Relaxed structures from a DFT study of interstitial H near the interface of nitrided SiO2 on the polar faces of 4H-SiC

They can include metastable forms and reference structures, such as a clean host or a free molecule. Learned potentials proposed many of the starting structures, and made any amorphous part.

A periodic cell (C83H4N13O62Si122, charge +1), relaxed in r2SCAN:
284
Lattice="11.0972 0 0 -0.4268 11.089 0 -0.4669 -0.38 26.8402" pbc="T T T"
C 7.986 0.698 0.547
C 2.025 2.061 0.715
C 3.284 7.286 0.696
C 0.193 7.949 0.685
C 10.128 2.936 0.804
C 6.369 6.522 0.772
N 5.003 1.377 0.919
C 1.212 5.059 0.861
N 8.373 8.78 0.894
N 5.407 9.566 0.857
N 2.447 10.25 0.939
N 10.542 10.971 0.9
N 7.097 3.608 0.958
N 4.194 4.287 0.965
N 9.233 5.831 0.994
Si 9.727 1.132 1.32
Si 5.018 7.872 1.274
Si 1.99 8.554 1.333
Si 10.049 9.296 1.311
Si 7.103 10.014 1.265
Si 1.575 0.325 1.367
Si 6.679 1.895 1.353
Si 3.755 2.585 1.366
Si 0.763 3.331 1.433
Si 8.777 4.127 1.444
Si 5.841 4.755 1.434
Si 2.94 5.513 1.434
Si 4.134 10.762 1.363
Si -0.156 6.251 1.468
Si 8.073 7.096 1.461
C 9.683 1.133 3.217
C 6.71 1.859 3.239
C 4.997 7.769 3.184
C 1.988 8.496 3.225
C 10.123 9.24 3.215
C 7.128 10.03 3.187
C 4.142 10.733 3.245
C 1.577 0.379 3.251
C 3.712 2.593 3.256
C 0.745 3.334 3.294
C 8.83 4.089 3.301
C 5.858 4.835 3.29
C 2.881 5.563 3.293
C -0.124 6.287 3.314
C 7.977 7.058 3.299
Si 6.275 0.143 3.883
Si 3.287 0.87 3.896
Si 0.3 1.605 3.892
Si 8.407 2.351 3.897
Si 5.425 3.089 3.9
Si 2.452 3.828 3.919
Si 10.548 4.56 3.93
Si 7.556 5.324 3.934
Si 4.581 6.063 3.907
Si 1.589 6.786 3.912
Si 9.696 7.542 3.921
Si 6.695 8.304 3.872
Si 3.707 9.008 3.862
Si 0.722 9.741 3.881
Si 8.836 10.489 3.857
C 6.276 0.139 5.78
C 3.291 0.873 5.785
C 0.3 1.607 5.779
C 8.412 2.352 5.784
C 5.433 3.096 5.785
C 2.448 3.834 5.797
C 10.548 4.569 5.803
C 7.556 5.324 5.806
C 4.581 6.064 5.789
C 1.587 6.79 5.797
C 9.689 7.537 5.797
C 6.693 8.284 5.772
C 3.712 9.002 5.767
C 0.727 9.736 5.774
C 8.835 10.48 5.757
Si 1.582 0.371 6.404
Si 9.69 1.111 6.4
Si 6.707 1.861 6.42
Si 3.728 2.6 6.415
Si 0.736 3.335 6.414
Si 8.834 4.083 6.414
Si 5.851 4.824 6.427
Si 2.876 5.563 6.419
Si -0.127 6.303 6.418
Si 7.978 7.05 6.425
Si 4.993 7.784 6.422
Si 2.008 8.513 6.425
Si 10.118 9.26 6.418
Si 7.128 10.001 6.412
Si 4.141 10.729 6.415
C 1.585 0.366 8.281
C 9.69 1.105 8.276
C 6.706 1.863 8.306
C 3.734 2.604 8.29
C 0.737 3.338 8.29
C 8.828 4.09 8.282
C 5.848 4.822 8.311
C 2.879 5.563 8.295
C -0.132 6.309 8.29
C 7.981 7.046 8.313
C 4.993 7.778 8.31
C 2.007 8.512 8.32
C 10.12 9.261 8.308
C 7.127 9.996 8.302
C 4.14 10.727 8.309
Si -0.115 -0.104 8.94
Si 7.987 0.63 8.939
Si 4.998 1.367 8.943
Si 2.035 2.08 8.893
Si 10.095 2.839 8.873
Si 7.131 3.594 8.941
Si 1.165 5.096 8.896
Si 9.269 5.806 8.939
Si 6.272 6.548 8.949
Si 8.413 8.774 8.946
Si 4.145 4.327 8.953
Si 3.288 7.28 8.961
Si 0.293 8.023 8.957
Si 5.421 9.496 8.951
Si 2.431 10.236 8.958
C 10.088 2.837 10.721
C -0.108 -0.096 10.844
C 7.989 0.635 10.835
C 4.994 1.367 10.837
C 2.046 2.07 10.753
C 7.139 3.599 10.834
C 1.167 5.107 10.756
C 9.273 5.803 10.839
C 6.276 6.546 10.843
C 8.416 8.781 10.838
C 5.415 9.486 10.85
C 4.148 4.329 10.86
C 3.281 7.272 10.867
C 0.281 8.019 10.864
C 2.425 10.231 10.869
Si 0.734 3.336 11.162
Si 9.71 1.145 11.445
Si 6.701 1.874 11.449
Si 8.867 4.065 11.446
Si 7.991 7.049 11.446
Si 1.591 0.396 11.51
Si 3.705 2.601 11.47
Si 5.866 4.823 11.486
Si 2.846 5.542 11.497
Si -0.119 6.278 11.497
Si 4.987 7.754 11.5
Si 1.986 8.498 11.496
Si 10.12 9.282 11.485
Si 7.121 10.001 11.463
Si 4.141 10.728 11.47
C 0.736 3.329 12.886
C 9.727 1.172 13.344
C 6.686 1.885 13.318
C 8 7.06 13.311
C 3.69 2.612 13.379
C 8.903 4.052 13.366
C 5.906 4.833 13.4
C 2.827 5.505 13.435
C 4.97 7.725 13.422
C 1.97 8.488 13.381
C 10.114 9.314 13.396
C 7.112 10.011 13.35
C 4.138 10.714 13.36
C 1.594 0.418 13.502
C -0.125 6.255 13.452
Si 0.36 1.84 13.911
Si 8.408 2.36 13.936
Si 2.215 3.738 13.901
Si -0.372 4.384 13.912
Si 7.664 5.332 13.934
Si 3.687 8.986 13.939
Si 6.257 0.161 13.955
Si 3.335 0.889 14.017
Si 5.424 3.129 13.997
Si 9.679 7.585 13.967
Si 6.7 8.265 13.982
Si 8.806 10.555 13.956
Si 4.554 5.966 14.062
Si 1.571 6.735 14.091
Si 0.72 9.746 14.082
C 0.738 3.302 15.207
H 6.712 8.259 15.463
O 3.64 0.97 15.644
O 8.39 2.193 15.577
O 7.954 5.453 15.551
O 3.492 8.948 15.565
O 8.557 10.739 15.594
N 6.303 0.41 15.701
O 4.554 5.685 15.705
N 9.51 7.776 15.682
N 5.377 3.105 15.76
N 0.739 9.433 15.834
N 1.64 6.802 15.872
Si 7.925 0.755 16.203
Si 5.06 1.466 16.302
H 0.722 3.276 16.296
Si 2.14 8.445 16.305
Si 8.993 6.319 16.441
Si 5.012 4.497 16.736
O 10.366 5.445 16.714
Si -0.618 8.776 16.711
Si 0.62 6.258 17.182
O 6.125 5.17 17.721
O 0.039 7.686 17.739
O 7.914 0.869 17.785
O 3.917 3.936 17.839
O 8.234 6.766 17.77
O 2.6 8.432 17.835
O 9.752 9.682 17.843
O 4.913 1.52 17.922
Si 6.878 6.346 18.524
O 1.176 5.656 18.611
O 5.967 7.675 18.707
O 0.295 0.64 18.827
Si 3.999 2.594 18.755
O 2.519 1.992 18.979
Si 10.013 10.471 19.223
Si 7.625 0.387 19.287
Si 2.48 8.854 19.372
O 6.039 10.336 19.356
O 2.091 10.423 19.407
Si 1.73 0.74 19.576
O 9.014 -0.221 19.806
Si 5.543 8.831 19.757
O 7.431 5.804 19.943
Si 0.689 6.379 20.015
O 3.956 8.766 20.018
O 10.146 6.214 20.095
O 1.443 7.833 20.109
O 7.4 1.733 20.155
O 4.626 2.815 20.225
O -0.38 9.805 20.568
Si 8.817 5.512 20.719
O 8.931 3.89 20.871
O 1.412 0.87 21.178
O 6.232 8.435 21.168
Si 7.918 2.709 21.347
O 1.162 5.652 21.401
Si 5.128 2.619 21.739
Si 0.207 10.675 21.827
O 6.549 3.386 21.923
O 5.428 1.078 22.166
O 8.604 6.147 22.197
O 7.604 10.434 22.161
O 8.653 1.845 22.512
Si 6.617 9.221 22.507
O 10.531 0.046 22.787
O 3.986 3.145 22.754
O 1.261 9.903 22.797
Si 8.978 0.337 23.006
Si 1.249 5.786 22.997
O 5.326 9.81 23.274
Si 7.73 6.622 23.423
Si 5.278 0.24 23.542
O 2.3 6.93 23.455
O 7.369 8.176 23.464
O 1.818 4.394 23.575
O 6.362 5.741 23.582
O -0.154 6.125 23.736
O 3.718 0.222 23.877
Si 3.162 3.65 24.031
Si 2.024 10.367 24.152
O 8.618 0.011 24.572
Si 5.229 5.875 24.69
O 4.549 7.322 24.7
O 6.132 0.874 24.787
O 4.205 4.667 24.796
O 8.525 6.405 24.827
Si 2.934 7.537 24.798
O 2.554 9.071 24.945
O 1.495 0.133 25.123
O 2.643 2.531 25.068
Si 10.088 6.025 25.105
O -0.058 2.157 25.206
O 8.26 2.367 25.354
Si 7.595 0.86 25.515
O 9.971 4.453 25.478
Si 1.416 1.649 25.685
Si 9.729 2.89 25.83
H 7.183 5.961 25.895
O 6.207 5.911 26.115
O 2.501 6.697 26.121
O -0.364 7.156 26.105
H 0.794 4.681 26.611

A periodic cell (C83H4N13O62Si122, net moment 1 μB), relaxed in r2SCAN:
284
Lattice="11.0972 0 0 -0.4268 11.089 0 -0.4669 -0.38 26.8402" pbc="T T T"
Si 5.905 4.85 0.483
C 7.995 0.734 0.572
C 2.058 2.084 0.705
C 3.315 7.307 0.742
C 0.212 7.97 0.693
C 10.144 2.962 0.822
C 6.374 6.705 0.767
N 5.031 1.419 0.931
N 4.243 4.339 0.926
C 1.246 5.086 0.886
N 8.399 8.833 0.911
N 5.421 9.603 0.898
N 10.565 11.002 0.916
N 7.114 3.661 0.989
N 9.262 5.858 1.019
N 2.473 10.275 0.951
Si 9.744 1.162 1.33
Si 2.012 8.575 1.337
Si 10.065 9.323 1.315
Si 7.12 10.044 1.282
Si 1.6 0.353 1.374
Si 6.695 1.952 1.374
Si 3.795 2.638 1.354
Si 0.788 3.357 1.429
Si 2.984 5.545 1.45
Si 8.061 7.122 1.427
Si 5.046 7.896 1.35
Si 4.159 10.793 1.377
Si 8.792 4.175 1.451
Si -0.138 6.275 1.48
C 9.698 1.159 3.232
C 4.994 7.821 3.245
C 2.004 8.527 3.239
C 10.143 9.27 3.228
C 7.143 10.056 3.208
C 1.595 0.408 3.261
C 6.729 1.89 3.256
C 3.729 2.633 3.252
C 0.766 3.358 3.3
C 8.853 4.114 3.312
C 2.901 5.586 3.311
C -0.103 6.315 3.33
C 8.004 7.091 3.299
C 4.155 10.772 3.264
C 5.875 4.862 3.502
Si 6.292 0.17 3.893
Si 3.301 0.908 3.896
Si 0.315 1.632 3.896
Si 8.424 2.382 3.906
Si 5.439 3.112 3.901
Si 2.47 3.857 3.926
Si 10.569 4.585 3.932
Si 7.594 5.364 3.934
Si 4.586 6.108 3.924
Si 1.606 6.814 3.917
Si 9.71 7.569 3.922
Si 6.713 8.325 3.886
Si 3.716 9.046 3.888
Si 0.737 9.768 3.886
Si 8.852 10.514 3.864
C 6.288 0.164 5.793
C 3.301 0.904 5.793
C 0.312 1.632 5.788
C 8.425 2.377 5.798
C 5.442 3.113 5.804
C 2.46 3.859 5.809
C 10.564 4.593 5.812
C 7.58 5.352 5.825
C 4.586 6.094 5.819
C 1.6 6.817 5.808
C 9.704 7.564 5.808
C 6.708 8.308 5.791
C 3.718 9.037 5.792
C 0.739 9.763 5.784
C 8.849 10.505 5.77
Si 1.593 0.397 6.407
Si 9.702 1.135 6.405
Si 6.719 1.884 6.428
Si 3.738 2.626 6.423
Si 0.748 3.359 6.419
Si 8.85 4.108 6.421
Si 5.865 4.849 6.426
Si 2.884 5.588 6.429
Si -0.115 6.329 6.421
Si 7.994 7.077 6.434
Si 5.004 7.814 6.432
Si 2.017 8.54 6.434
Si 10.131 9.284 6.423
Si 7.141 10.024 6.419
Si 4.151 10.76 6.423
C 1.593 0.388 8.288
C 9.699 1.127 8.285
C 6.716 1.885 8.318
C 3.741 2.626 8.301
C 0.744 3.359 8.3
C 8.838 4.111 8.293
C 5.858 4.844 8.319
C 2.884 5.585 8.307
C -0.124 6.33 8.299
C 7.991 7.068 8.326
C 5 7.802 8.323
C 2.013 8.533 8.332
C 10.128 9.283 8.317
C 7.136 10.018 8.313
C 4.148 10.752 8.32
Si -0.108 -0.083 8.945
Si 7.996 0.651 8.945
Si 5.006 1.389 8.949
Si 2.042 2.101 8.898
Si 10.102 2.859 8.881
Si 7.14 3.616 8.946
Si 1.171 5.116 8.903
Si 9.276 5.826 8.945
Si 4.153 4.35 8.956
Si 6.28 6.568 8.954
Si 3.295 7.302 8.967
Si 0.299 8.043 8.963
Si 8.421 8.795 8.951
Si 5.429 9.518 8.956
Si 2.437 10.258 8.962
C 10.091 2.854 10.731
C 7.995 0.652 10.843
C 4.998 1.385 10.843
C 2.048 2.088 10.759
C 7.144 3.616 10.842
C 1.168 5.125 10.765
C 9.276 5.819 10.848
C 8.421 8.797 10.845
C -0.106 -0.078 10.851
C 4.152 4.348 10.864
C 6.28 6.564 10.851
C 3.284 7.29 10.874
C 0.284 8.036 10.872
C 5.42 9.503 10.855
C 2.427 10.248 10.873
Si 0.736 3.353 11.167
Si 1.592 0.412 11.51
Si 9.713 1.162 11.453
Si 6.706 1.891 11.452
Si 3.709 2.62 11.469
Si 8.87 4.082 11.456
Si 5.869 4.84 11.489
Si 2.849 5.559 11.499
Si -0.118 6.295 11.502
Si 7.994 7.066 11.451
Si 4.99 7.77 11.505
Si 1.988 8.515 11.498
Si 10.123 9.299 11.49
Si 7.126 10.017 11.465
Si 4.145 10.743 11.468
C 0.734 3.345 12.892
C 6.688 1.897 13.32
C 7.998 7.073 13.316
C 9.727 1.186 13.355
C 3.69 2.626 13.376
C 8.901 4.065 13.38
C 5.903 4.845 13.403
C 2.825 5.519 13.435
C 4.97 7.737 13.429
C 1.968 8.502 13.383
C 10.114 9.327 13.402
C 7.116 10.022 13.351
C 4.139 10.724 13.355
C 1.59 0.43 13.498
C -0.129 6.269 13.457
Si 6.26 0.169 13.946
Si 0.361 1.854 13.915
Si 8.406 2.371 13.95
Si 2.216 3.752 13.903
Si -0.373 4.399 13.921
Si 7.657 5.346 13.939
Si 3.685 8.998 13.941
Si 3.331 0.899 13.997
Si 5.424 3.138 13.995
Si 9.674 7.599 13.976
Si 6.699 8.279 13.986
Si 8.807 10.568 13.964
Si 4.55 5.974 14.066
Si 1.567 6.748 14.087
Si 0.718 9.758 14.086
C 0.742 3.317 15.214
H 6.71 8.276 15.467
O 3.626 0.968 15.619
O 8.381 2.194 15.591
O 7.922 5.476 15.558
O 3.485 8.956 15.565
O 8.556 10.746 15.603
N 6.301 0.404 15.689
O 4.537 5.674 15.706
N 9.487 7.799 15.689
N 5.376 3.098 15.756
N 0.734 9.44 15.836
N 1.626 6.806 15.864
Si 7.915 0.754 16.215
Si 5.049 1.451 16.273
H 0.73 3.29 16.303
Si 2.133 8.444 16.305
Si 8.958 6.344 16.451
Si 4.994 4.484 16.738
O 10.331 5.461 16.697
Si -0.628 8.793 16.717
Si 0.596 6.26 17.166
O 6.087 5.169 17.733
O 0.021 7.686 17.728
O 7.886 0.851 17.798
O 3.889 3.894 17.815
O 8.182 6.783 17.773
O 2.603 8.405 17.829
O 4.861 1.456 17.877
O 9.765 9.698 17.859
Si 6.832 6.352 18.542
O 1.144 5.651 18.588
Si 3.958 2.533 18.707
O 5.904 7.669 18.725
O 0.213 0.671 18.905
O 2.467 1.974 18.967
Si 7.578 0.359 19.3
O 5.974 10.326 19.348
O 2.016 10.409 19.338
Si 9.972 10.46 19.267
Si 2.431 8.847 19.359
Si 1.682 0.728 19.594
Si 5.486 8.828 19.782
O 8.517 10.789 19.816
O 7.38 5.813 19.957
O 10.085 6.144 20.042
Si 0.622 6.378 19.986
O 3.893 8.776 20.038
O 4.673 2.679 20.13
O 1.368 7.841 20.067
O 7.367 1.698 20.174
O -0.413 9.796 20.606
Si 8.756 5.503 20.751
O 8.774 3.878 20.949
O 1.434 0.817 21.207
O 6.184 8.437 21.183
Si 7.794 2.666 21.412
O 1.109 5.693 21.365
Si 5.001 2.384 21.674
Si 0.2 10.646 21.872
O 6.365 3.228 21.988
O 5.413 0.873 22.129
O 8.632 6.19 22.199
O 7.598 10.372 22.214
O 8.575 1.802 22.545
O 3.613 2.645 22.46
Si 6.609 9.151 22.554
O 10.517 0.06 22.8
O 1.239 9.856 22.843
Si 8.954 0.305 23.04
Si 1.167 5.694 22.971
O 1.492 4.146 23.319
O 5.334 9.707 23.372
O 6.416 5.616 23.472
Si 7.729 6.55 23.468
O 2.292 6.724 23.511
O 7.352 8.103 23.489
Si 5.283 0.141 23.574
Si 2.89 3.428 23.663
O -0.179 6.127 23.745
O 3.732 0.129 23.945
O 3.929 4.623 23.884
Si 2.055 10.245 24.202
Si 5.164 5.44 24.456
O 8.625 -0.008 24.613
O 4.62 6.969 24.726
O 6.146 0.851 24.771
O 8.543 6.379 24.844
Si 3.032 7.345 24.797
O 2.551 2.49 24.941
O 2.658 8.908 24.878
Si 10.079 6.015 25.125
O 1.534 0.03 25.185
O -0.095 2.046 25.228
O 8.264 2.365 25.369
Si 7.598 0.863 25.532
O 10.038 4.426 25.486
Si 1.406 1.583 25.669
O 5.608 4.529 25.707
Si 9.739 2.876 25.84
O -0.343 7.148 26.121
O 2.551 6.63 26.179
H 0.829 4.713 26.637
H 6.035 6.648 26.567

A periodic cell (C83H4N13O62Si122, charge -1), relaxed in r2SCAN:
284
Lattice="11.0972 0 0 -0.4268 11.089 0 -0.4669 -0.38 26.8402" pbc="T T T"
Si 7.076 9.919 0.404
C 7.986 0.746 0.454
C 2.023 2.047 0.72
C 3.285 7.275 0.72
C 0.211 7.944 0.715
C 10.123 2.93 0.793
C 6.337 6.514 0.772
N 5.349 9.541 0.826
N 5 1.359 0.926
C 1.213 5.046 0.879
N 8.403 8.746 0.851
N 10.532 10.955 0.902
N 7.09 3.595 0.977
N 4.191 4.271 0.981
N 9.247 5.81 1.018
N 2.436 10.236 0.953
Si 9.703 1.111 1.298
Si 5.024 7.856 1.308
Si 10.027 9.276 1.32
Si 1.564 0.306 1.369
Si 6.684 1.869 1.35
Si 3.759 2.571 1.372
Si 0.756 3.319 1.434
Si 8.771 4.125 1.44
Si 5.842 4.766 1.445
Si 2.941 5.503 1.439
Si 8.048 7.081 1.415
Si 1.99 8.54 1.353
Si 4.143 10.735 1.375
Si -0.164 6.24 1.48
C 9.669 1.116 3.21
C 6.708 1.834 3.244
C 4.992 7.764 3.217
C 1.989 8.485 3.248
C 10.115 9.228 3.227
C 1.571 0.366 3.26
C 3.71 2.576 3.268
C 0.74 3.318 3.3
C 8.827 4.073 3.309
C 5.853 4.815 3.312
C 2.88 5.55 3.307
C -0.123 6.275 3.332
C 7.976 7.047 3.29
C 7.122 9.998 3.321
C 4.141 10.718 3.261
Si 8.785 10.461 3.849
Si 6.306 0.092 3.878
Si 3.287 0.85 3.895
Si 0.283 1.585 3.884
Si 8.4 2.331 3.89
Si 5.43 3.068 3.899
Si 2.45 3.813 3.917
Si 10.541 4.548 3.928
Si 7.556 5.322 3.925
Si 4.584 6.056 3.912
Si 1.588 6.775 3.917
Si 9.68 7.531 3.915
Si 6.708 8.322 3.872
Si 3.713 8.995 3.875
Si 0.709 9.725 3.881
C 6.259 0.137 5.807
C 3.284 0.861 5.795
C 0.295 1.596 5.784
C 8.408 2.335 5.792
C 5.429 3.082 5.795
C 2.444 3.822 5.805
C 10.545 4.557 5.811
C 7.556 5.31 5.812
C 4.576 6.05 5.804
C 1.585 6.779 5.81
C 9.684 7.526 5.807
C 6.689 8.25 5.803
C 3.712 8.992 5.789
C 0.726 9.724 5.784
C 8.851 10.473 5.782
Si 1.577 0.359 6.399
Si 9.687 1.093 6.401
Si 6.7 1.843 6.421
Si 3.726 2.587 6.411
Si 0.732 3.322 6.409
Si 8.828 4.068 6.408
Si 5.85 4.812 6.421
Si 2.874 5.551 6.418
Si -0.133 6.294 6.415
Si 7.972 7.037 6.428
Si 4.997 7.77 6.427
Si 2.008 8.504 6.425
Si 10.114 9.252 6.419
Si 7.126 9.986 6.39
Si 4.142 10.722 6.419
C 1.582 0.356 8.288
C 9.688 1.099 8.289
C 6.705 1.856 8.32
C 3.731 2.594 8.298
C 0.735 3.327 8.299
C 8.827 4.079 8.289
C 5.847 4.812 8.318
C 2.876 5.553 8.304
C -0.134 6.298 8.298
C 7.982 7.033 8.328
C 4.987 7.767 8.326
C 2.003 8.501 8.332
C 10.12 9.249 8.321
C 7.125 9.985 8.308
C 4.134 10.717 8.325
Si -0.119 -0.114 8.938
Si 7.984 0.618 8.936
Si 4.997 1.357 8.943
Si 2.033 2.07 8.892
Si 10.091 2.829 8.874
Si 7.13 3.584 8.94
Si 1.162 5.085 8.895
Si 9.267 5.796 8.938
Si 6.271 6.539 8.949
Si 8.409 8.765 8.943
Si 5.42 9.488 8.949
Si 4.144 4.318 8.95
Si 3.286 7.271 8.963
Si 0.29 8.012 8.957
Si 2.428 10.226 8.959
C 10.086 2.831 10.729
C 7.987 0.627 10.842
C 4.991 1.36 10.845
C 2.044 2.062 10.759
C 7.138 3.592 10.841
C 1.165 5.099 10.763
C 9.272 5.795 10.847
C 8.414 8.773 10.846
C -0.109 -0.103 10.851
C 4.147 4.322 10.866
C 6.275 6.539 10.851
C 3.278 7.264 10.876
C 0.28 8.01 10.873
C 5.413 9.479 10.858
C 2.422 10.222 10.879
Si 0.732 3.328 11.162
Si 9.708 1.138 11.443
Si 6.7 1.867 11.447
Si 8.865 4.059 11.445
Si 7.99 7.043 11.445
Si 1.589 0.389 11.509
Si 3.704 2.594 11.469
Si 5.865 4.817 11.485
Si 2.844 5.534 11.497
Si -0.121 6.27 11.496
Si 4.986 7.747 11.499
Si 1.984 8.489 11.498
Si 10.118 9.275 11.483
Si 7.119 9.994 11.462
Si 4.139 10.72 11.47
C 0.736 3.324 12.89
C 9.726 1.167 13.346
C 6.684 1.881 13.321
C 7.999 7.055 13.315
C 3.689 2.607 13.385
C 8.902 4.048 13.37
C 5.905 4.83 13.404
C 2.826 5.499 13.442
C 4.969 7.721 13.426
C 1.968 8.481 13.388
C 10.114 9.309 13.399
C 7.111 10.006 13.355
C 4.137 10.709 13.367
C 1.593 0.414 13.509
C -0.128 6.248 13.458
Si 0.358 1.835 13.913
Si 8.407 2.356 13.932
Si 2.214 3.732 13.904
Si -0.374 4.379 13.913
Si 7.663 5.328 13.936
Si 3.685 8.98 13.941
Si 6.256 0.157 13.956
Si 3.335 0.885 14.021
Si 5.424 3.126 13.997
Si 9.678 7.58 13.968
Si 6.699 8.261 13.983
Si 8.806 10.55 13.954
Si 4.554 5.963 14.061
Si 1.567 6.728 14.095
Si 0.719 9.742 14.083
C 0.734 3.298 15.212
H 6.711 8.253 15.465
O 3.643 0.972 15.649
O 8.392 2.193 15.575
O 7.952 5.452 15.556
O 3.491 8.94 15.568
O 8.558 10.737 15.593
N 6.304 0.411 15.705
O 4.56 5.692 15.707
N 9.509 7.777 15.684
N 5.382 3.109 15.762
N 0.741 9.43 15.836
N 1.631 6.794 15.879
Si 7.928 0.756 16.198
Si 5.063 1.471 16.305
H 0.719 3.273 16.302
Si 2.137 8.435 16.305
Si 8.985 6.325 16.445
Si 5.016 4.504 16.736
O 10.354 5.449 16.73
Si -0.62 8.78 16.712
Si 0.611 6.261 17.196
O 6.122 5.178 17.73
O 0.031 7.692 17.742
O 7.931 0.876 17.776
O 3.908 3.946 17.826
O 8.216 6.787 17.762
O 2.602 8.41 17.833
O 9.759 9.696 17.839
O 4.914 1.534 17.924
Si 6.866 6.367 18.532
O 1.162 5.665 18.625
O 5.941 7.69 18.69
O 0.273 0.668 18.825
Si 3.992 2.608 18.75
O 2.51 2 18.946
Si 10.008 10.484 19.224
Si 7.62 0.397 19.276
O 2.068 10.43 19.344
O 6.025 10.354 19.314
Si 2.469 8.864 19.362
Si 1.722 0.751 19.554
Si 5.533 8.855 19.744
O 9.001 -0.227 19.798
O 7.426 5.85 19.949
Si 0.682 6.391 20.04
O 3.944 8.801 20.008
O 7.394 1.752 20.12
O 10.139 6.239 20.12
O 1.433 7.852 20.104
O 4.605 2.847 20.215
O -0.371 9.825 20.558
O 8.913 3.911 20.823
Si 8.8 5.541 20.751
O 6.239 8.473 21.137
O 1.437 0.875 21.157
Si 7.909 2.73 21.317
O 1.189 5.669 21.402
Si 5.114 2.634 21.733
Si 0.225 10.69 21.824
O 6.539 3.397 21.893
O 5.414 1.08 22.106
O 8.579 6.127 22.228
O 7.615 10.443 22.157
O 8.667 1.862 22.452
Si 6.622 9.225 22.502
O 10.541 0.076 22.756
O 3.979 3.129 22.754
O 1.277 9.92 22.785
Si 8.986 0.364 22.983
Si 1.295 5.801 23.01
O 5.326 9.837 23.238
O 7.357 8.168 23.43
Si 5.287 0.267 23.506
Si 7.737 6.613 23.5
O 2.352 6.936 23.451
O 1.831 4.386 23.551
O 6.402 5.714 23.67
O -0.097 6.16 23.735
O 3.729 0.24 23.857
Si 3.183 3.672 24.047
Si 2.047 10.372 24.153
O 8.643 0.097 24.549
O 6.158 0.954 24.703
O 4.595 7.327 24.672
O 4.203 4.689 24.777
Si 5.299 5.873 24.835
O 8.642 6.544 24.813
Si 3 7.536 24.803
O 2.583 9.074 24.921
O 1.507 0.145 25.106
O 2.649 2.54 25.07
Si 10.139 6.079 25.109
O -0.045 2.178 25.206
O 8.284 2.466 25.29
Si 7.61 0.97 25.47
O 10.025 4.498 25.468
Si 1.423 1.658 25.689
Si 9.749 2.944 25.824
H 6.559 9.317 25.782
O 2.542 6.713 26.128
O -0.281 7.167 26.131
O 6.125 5.879 26.212
H 0.793 4.679 26.629
